Relaxed structures: LiO2

In LiO2, one O atom in 32 (4-fold site) was replaced by N or F. All runs used one cell of 48 atoms, in which the atoms and the lattice relaxed.

LiO2 (P21/c), relaxed in r2SCAN:
{"group": "P2_1/c", "cell": {"a": 4.593, "b": 4.753, "c": 6.354, "beta": 123.79}, "sites": [["Li", "4e", 0.2193, 0.639, 0.2332], ["O", "4e", 0.0701, 0.2184, 0.1374], ["O", "4e", 0.3141, 0.0302, 0.191]]}

LiO2 (P21/c), relaxed in r2SCAN+D3(BJ)-ATM:
{"group": "P2_1/c", "cell": {"a": 4.6, "b": 4.735, "c": 6.245, "beta": 123.99}, "sites": [["Li", "4e", 0.2211, 0.6379, 0.7362], ["O", "4e", 0.0751, 0.219, 0.6406], ["O", "4e", 0.3164, 0.0291, 0.6919]]}

N substituting for O (4-fold site) in LiO2 (P21/c), 1 in 32, spin-polarized, relaxed in r2SCAN:
48
Lattice="2.9704 4.8988 -5.6183 2.8681 -4.7115 -5.5309 -6.2794 4.7866 -4.9292" pbc="T T T"
Li 2.894 1.843 -12.482
O -2.182 3.848 -12.475
O -1.229 4.667 -12.08
Li 0.693 4.198 -11.96
Li -1.704 6.525 -12.001
Li -1.799 1.992 -11.861
O 1.087 1.389 -11.714
O 0.143 2.317 -11.681
O 2.384 2.761 -9.942
O 1.445 3.697 -9.936
Li 1.837 0.868 -9.675
O -2.207 7.49 -9.673
O -2.279 2.757 -9.575
O -3.263 3.702 -9.617
O -3.142 8.435 -9.645
O 3.762 0.385 -9.498
Li -2.811 0.87 -9.405
Li -2.805 5.615 -9.367
O -0.867 0.367 -9.266
Li -0.398 3.217 -9.294
O -0.853 5.165 -9.311
O 4.708 1.224 -9.091
O 0.067 1.208 -8.851
O 0.074 6.023 -8.918
O -4.435 6.083 -8.337
O -0.525 3.744 -7.264
O -0.543 -1.038 -7.213
Li -0.07 1.761 -6.874
O 0.389 -0.204 -6.78
O 0.383 4.604 -6.835
Li 2.334 -0.712 -6.677
O -4.3 4.396 -6.598
O 1.758 -2.583 -6.457
O 2.745 1.336 -6.532
O 1.815 2.279 -6.525
Li 2.225 4.207 -6.524
O 2.77 -3.563 -6.358
Li -2.193 4.126 -6.334
O -1.86 1.301 -6.171
O -2.802 2.235 -6.154
Li 1.364 -2.085 -4.617
O -0.538 2.637 -4.364
O -1.478 3.573 -4.346
Li -1.161 0.77 -4.126
Li 1.363 3.128 -3.996
Li -3.291 3.12 -3.681
O 0.893 0.3 -3.439
N 1.022 -0.605 -2.364

N substituting for O (4-fold site) in LiO2 (P21/c), 1 in 32, spin-polarized, relaxed in PBEsol:
48
Lattice="3.0797 4.9263 -5.5972 2.9662 -4.573 -5.3702 -6.1923 4.7963 -4.7576" pbc="T T T"
O -1.987 4.117 -12.255
Li 3.052 2.125 -12.148
O -1.027 4.928 -11.866
Li 0.891 4.406 -11.762
Li -1.508 6.786 -11.66
Li -1.617 2.255 -11.486
O 1.309 1.669 -11.331
O 0.376 2.602 -11.216
O 2.553 2.754 -9.909
O 1.626 3.691 -9.795
O -2.055 7.437 -9.687
O -2.979 8.386 -9.596
Li 2.032 0.934 -9.409
O -2.07 2.759 -9.417
O 3.961 0.414 -9.31
O -3.062 3.712 -9.336
Li -0.195 3.188 -9.161
Li -2.609 0.927 -9.129
Li -2.592 5.605 -9.13
O -0.654 5.11 -9.048
O -0.678 0.351 -8.894
O 4.911 1.259 -8.94
O 0.281 5.946 -8.635
O 0.271 1.177 -8.494
O -4.229 6.1 -8.077
O -0.478 3.951 -7.253
O -0.447 -0.8 -7.081
O 0.453 4.767 -6.79
O 0.502 0.021 -6.665
Li 0.013 1.971 -6.608
Li 2.293 4.303 -6.605
Li 2.446 -0.548 -6.528
O 2.851 -3.382 -6.311
O 1.867 -2.395 -6.335
O 2.89 1.51 -6.331
O -4.229 4.437 -6.329
O 1.951 2.439 -6.248
Li -2.106 4.25 -6.214
O -1.721 1.465 -5.875
O -2.658 2.397 -5.76
O -0.482 2.565 -4.468
Li 1.469 -2.03 -4.447
O -1.413 3.5 -4.343
Li 1.475 3.041 -4.122
Li -1.083 0.768 -3.956
Li -3.185 2.994 -3.66
O 1.021 0.325 -3.449
N 1.056 -0.593 -2.334
